Relaxed structures: P-3m1 Sb2Te(0001) on P-3m1 Ge2Sb2Te5(0001)

1 cell of Sb2Te(0001) on 1 of Ge2Sb2Te5(0001), with [1-210] along [11-20]; the film is strained by −1.7% and −1.7% in the plane and +2.8% along its normal. The learned potential PET-MAD placed the film on the substrate, for up to three pairs of terminations. DFT then relaxed up to 6 Å on each side of the interface, with the rest of the substrate held and the rest of the film rigid, and the same atoms of each slab alone.

The strained slab of P-3m1 Sb2Te(0001) alone (6 Sb and 3 Te atoms), relaxed in r2SCAN+rVV10:
9
Lattice="4.2433 0 0 -2.1216 3.6748 0 0 0 28.8" pbc="T T F"
Sb 2.05 1.258 6.602
Sb 4.173 0.033 8.149
Sb -0.016 2.45 10.552
Sb 2.106 1.224 12.096
Te 2.107 3.674 14.757
Sb -0.014 2.449 16.484
Te 2.106 1.225 18.443
Sb 4.228 0.006 20.44
Te -0.016 2.45 22.151

The interface (4 Ge, 10 Sb and 13 Te atoms), relaxed in r2SCAN+rVV10:
27
Lattice="4.2433 0 0 -2.1216 3.6748 0 0 0 64" pbc="T T F"
Te 2.125 1.227 6.929
Sb 0.006 0.004 8.635
Te 0.002 2.452 10.651
Ge 2.122 1.225 12.31
Te 0 0 14.029
Ge 0 2.45 15.748
Te 2.122 1.225 17.407
Sb 0 0 19.437
Te 0 2.45 21.139
Te 2.122 1.225 24.25
Sb 0 0 25.952
Te 0 2.45 27.982
Ge 2.122 1.225 29.641
Te 0 0 31.36
Ge 0 2.45 33.078
Te 2.138 1.217 34.753
Sb 4.229 0.009 36.765
Te 0.017 2.441 38.481
Te 2.112 1.242 41.534
Sb 0.011 0.007 43.25
Te -0.006 2.465 45.246
Sb 2.125 1.235 47.234
Te 0.002 0.01 48.962
Sb 0.001 2.461 51.621
Sb 2.123 1.241 53.169
Sb 0.001 0.015 55.524
Sb 0.001 2.463 57.071

The strained slab of P-3m1 Sb2Te(0001) alone (6 Sb and 3 Te atoms), relaxed in r2SCAN+rVV10:
9
Lattice="4.2433 0 0 -2.1216 3.6748 0 0 0 28.8" pbc="T T F"
Te 2.1 1.25 6.629
Sb 0.008 0.009 8.334
Te -0.019 2.472 10.329
Sb 2.116 1.238 12.316
Te -0.006 0.013 14.044
Sb -0.007 2.464 16.703
Sb 2.115 1.244 18.251
Sb -0.007 0.018 20.606
Sb -0.007 2.467 22.153
